Relaxed surfaces of Sc3ZrN4 (Cmmm)

Miller indices refer to the conventional cell with roughly a = 6.4 Å, b = 9.1 Å, c = 3.2 Å. A slab's termination, or an adsorbate's site, needn't be the most stable one. Unless it was free, the lattice is the bulk crystal's, which may come from another functional.

A (201) slab (20 N, 15 Sc and 5 Zr atoms), relaxed in r2SCAN+rVV10:
40
Lattice="6.3756 0 0 0.0072 6.3756 0 0 0 24.0293" pbc="T T F"
N 3.201 3.197 7.532
N 6.366 3.199 7.529
N 3.206 6.362 7.529
N 6.369 6.361 7.516
Sc 1.586 1.584 7.578
Sc 4.789 1.587 7.579
Sc 1.592 4.787 7.579
Zr 4.796 4.791 7.594
N 1.593 1.591 9.725
N 4.777 1.597 9.74
N 1.603 4.775 9.74
N 4.786 4.781 9.704
Sc 0.009 0.009 9.791
Sc 3.181 0.003 9.783
Sc 0.006 3.181 9.783
Zr 3.178 3.174 9.79
N 3.186 0 12.015
Zr 1.595 1.593 12.015
Sc 4.783 1.593 12.015
N 0.004 3.186 12.015
N 3.198 3.194 12.019
Sc 1.599 4.781 12.015
Sc 4.786 4.781 12.015
N 6.375 6.367 12.01
Zr 0.012 0.012 14.239
Sc 3.184 0.005 14.247
Sc 0.009 3.184 14.247
Sc 3.181 3.178 14.239
N 1.597 1.595 14.304
N 4.789 1.589 14.289
N 1.594 4.787 14.289
N 4.787 4.781 14.325
Zr 4.777 4.771 16.435
Sc 1.604 1.602 16.451
Sc 4.777 1.599 16.45
N 3.204 3.2 16.513
N 6.367 3.2 16.501
Sc 1.605 4.775 16.45
N 3.207 6.363 16.501
N 6.372 6.365 16.498

A (201) slab with Sc3Zr beyond the crystal's formula (36 N, 30 Sc and 10 Zr atoms), relaxed in r2SCAN+rVV10:
76
Lattice="6.3756 0 0 -0.0144 12.7511 0 0 0 24.0293" pbc="T T F"
N 3.193 0.008 7.539
N 6.365 0.009 7.529
N 3.19 3.192 7.515
N 6.362 3.188 7.522
Sc 1.578 4.612 7.545
N 3.185 9.541 7.493
N 6.348 9.546 7.506
Sc 1.586 1.548 7.606
Zr 4.783 1.55 7.62
Sc 4.785 4.646 7.557
Sc 1.572 8.113 7.554
Zr 4.78 8.143 7.553
Sc 1.575 11.223 7.595
Sc 4.771 11.227 7.6
N 4.779 1.59 9.719
N 1.584 4.788 9.699
N 4.77 4.778 9.717
N 1.588 7.979 9.705
N 4.774 7.972 9.679
N 1.577 11.168 9.733
N 4.764 11.164 9.748
N 1.593 1.597 9.755
Sc 0 3.194 9.809
Zr 3.168 3.204 9.813
Sc -0.005 6.369 9.828
Sc 3.177 6.373 9.822
Sc -0.01 9.577 9.802
Zr 3.171 9.579 9.801
Sc -0.007 12.746 9.814
Sc 3.166 12.75 9.808
N 3.187 0.001 12.024
N 6.369 0.006 12.016
Sc 1.592 1.595 12.022
Sc 4.779 1.592 12.029
N 3.192 3.176 12.042
N 6.368 3.183 12.034
Zr 1.588 4.782 12.015
Sc 4.776 4.782 12.015
N 3.183 6.382 11.995
N 6.359 6.389 11.987
Sc 1.584 7.97 12.007
Sc 4.772 7.972 12
N -0.011 9.563 12.005
N 3.182 9.559 12.013
Zr 1.581 11.158 12.015
Sc 4.768 11.158 12.015
Sc -0.002 3.192 14.207
Sc 3.181 3.196 14.201
Zr 0.008 6.361 14.216
Sc 3.176 6.371 14.22
Sc -0.004 9.566 14.221
Sc 3.168 9.57 14.215
Zr -0.01 12.737 14.228
Sc 3.171 12.739 14.227
N 1.588 1.586 14.325
N 1.592 4.777 14.33
N 4.781 4.787 14.312
N 1.583 7.968 14.274
N 4.772 7.974 14.31
N 1.584 11.148 14.297
N 4.773 11.152 14.281
N 4.778 1.593 14.35
Sc 1.59 8.017 16.423
Zr 4.768 8.015 16.409
Sc 1.586 11.093 16.435
Sc 4.766 11.089 16.429
N 3.203 0.019 16.524
N 6.366 0.024 16.536
Zr 4.771 1.422 16.476
Sc 1.603 1.452 16.475
Sc 4.766 4.919 16.473
Sc 1.598 4.953 16.484
N 3.189 6.377 16.507
N 6.361 6.373 16.515
N 3.186 9.556 16.501
N 6.358 9.556 16.49

A (201) slab with N2Sc3Zr beyond the crystal's formula (38 N, 30 Sc and 10 Zr atoms), relaxed in r2SCAN+rVV10:
78
Lattice="6.3756 0 0 -0.0144 12.7511 0 0 0 24.0293" pbc="T T F"
N 3.198 0.027 7.526
N 6.357 0.034 7.498
N 3.198 3.17 7.502
N 3.189 6.375 7.53
N 6.356 6.373 7.505
N 3.186 9.557 7.53
N 6.355 9.557 7.533
Sc 1.63 1.515 7.569
Zr 4.72 1.498 7.579
Sc 1.644 4.88 7.565
Sc 4.725 4.864 7.569
Sc 1.574 7.985 7.592
Zr 4.789 7.983 7.608
Sc 1.563 11.133 7.588
Sc 4.782 11.129 7.591
N 1.592 1.597 9.726
N 4.771 1.588 9.689
N 1.584 4.785 9.715
N 4.771 4.779 9.73
N 1.587 7.977 9.746
N 4.776 7.972 9.711
N 4.762 11.15 9.742
N 1.576 11.157 9.725
Sc -0.003 3.195 9.842
Zr 3.169 3.205 9.772
Sc 0.003 6.359 9.791
Sc 3.173 6.378 9.807
Sc -0.007 9.569 9.798
Zr 3.162 9.576 9.801
Sc -0.008 12.747 9.789
Sc 3.163 12.738 9.806
N 3.188 0 12.014
N 6.365 0.009 12.002
Sc 1.596 1.596 12.011
Sc 4.772 1.594 12.011
N 3.19 3.18 12.009
N 6.366 3.181 11.997
Zr 1.588 4.782 12.015
Sc 4.776 4.782 12.015
N 3.185 6.384 12.032
N 6.361 6.385 12.021
Sc 1.58 7.968 12.018
Sc 4.78 7.971 12.018
N 3.186 9.556 12.027
N 6.363 9.565 12.016
Zr 1.581 11.158 12.015
Sc 4.768 11.158 12.015
Sc 0.002 3.187 14.222
Sc 3.172 3.206 14.239
Sc 3.178 6.37 14.187
Sc -0.002 9.578 14.223
Sc 3.169 9.569 14.24
Zr -0.001 12.74 14.228
Sc 3.168 12.747 14.231
N 1.588 1.588 14.284
N 4.775 1.592 14.318
N 1.592 4.78 14.315
N 4.78 4.786 14.299
Zr 0.007 6.36 14.258
N 1.584 7.968 14.303
N 4.78 7.977 14.341
N 1.586 11.159 14.304
N 4.774 11.166 14.287
Sc 1.601 1.58 16.437
Zr 4.762 1.582 16.421
Sc 1.599 11.183 16.442
Sc 4.755 11.187 16.439
N 3.196 0.008 16.496
N 6.365 0.007 16.499
N 3.195 3.192 16.524
N 6.362 3.19 16.499
Sc 1.532 4.685 16.464
Sc 4.826 4.701 16.46
N 6.353 6.394 16.527
Sc 1.546 8.05 16.46
Zr 4.831 8.067 16.451
N 3.194 9.531 16.531
N 6.353 9.537 16.504

A (201) slab with N2Sc6Zr2 beyond the crystal's formula (34 N, 30 Sc and 10 Zr atoms), relaxed in r2SCAN+rVV10:
74
Lattice="6.3756 0 0 -0.0144 12.7511 0 0 0 24.0293" pbc="T T F"
N 6.371 0.015 7.511
N 3.196 3.185 7.511
N 6.367 3.173 7.529
N 3.183 9.563 7.495
N 6.351 9.573 7.521
Sc 1.537 1.609 7.597
Zr 4.849 1.622 7.607
Sc 1.591 4.638 7.554
Sc 4.78 4.679 7.572
Sc 1.574 8.084 7.569
Zr 4.772 8.11 7.571
Sc 1.505 11.134 7.581
Sc 4.824 11.151 7.592
N 1.595 1.596 9.749
N 4.784 1.594 9.712
N 1.587 4.792 9.706
N 4.772 4.781 9.723
N 1.588 7.973 9.715
N 4.772 7.966 9.689
N 1.578 11.168 9.729
N 4.763 11.164 9.743
Sc 0.001 3.201 9.815
Zr 3.17 3.19 9.799
Sc -0.006 6.372 9.832
Sc 3.177 6.374 9.824
Sc -0.011 9.568 9.81
Zr 3.17 9.585 9.788
Sc -0.007 12.745 9.797
Sc 3.183 -0.001 9.851
N 3.19 0.006 12.009
N 6.372 0.004 12.01
Sc 1.588 1.593 12.022
Sc 4.785 1.593 12.026
N 3.191 3.18 12.034
N 6.369 3.188 12.035
Zr 1.588 4.782 12.015
Sc 4.776 4.782 12.015
N 3.182 6.377 11.994
N 6.36 6.384 11.996
Sc 1.587 7.971 12.008
Sc 4.766 7.972 12.004
N 3.179 9.561 12.019
N 6.361 9.559 12.021
Zr 1.581 11.158 12.015
Sc 4.768 11.158 12.015
Sc -0.001 3.191 14.205
Sc 3.181 3.193 14.197
Zr 0.005 6.374 14.23
Sc 3.174 6.364 14.214
Sc -0.008 9.565 14.179
Sc 3.168 9.571 14.233
Zr -0.009 12.731 14.241
Sc 3.172 12.748 14.219
N 1.587 1.592 14.315
N 4.779 1.599 14.341
N 1.589 4.773 14.323
N 4.779 4.783 14.306
N 1.58 7.969 14.281
N 4.767 7.971 14.317
N 1.583 11.148 14.301
N 4.774 11.152 14.286
Zr 4.702 7.943 16.422
Sc 1.638 7.956 16.432
Sc 1.656 11.182 16.448
Sc 4.713 11.165 16.437
N 6.368 0.002 16.534
Sc 1.602 1.481 16.46
Zr 4.779 1.455 16.458
Sc 1.585 4.927 16.475
Sc 4.771 4.886 16.457
N 3.184 6.392 16.5
N 6.355 6.38 16.518
N 3.18 9.549 16.519
N 3.186 12.743 16.508
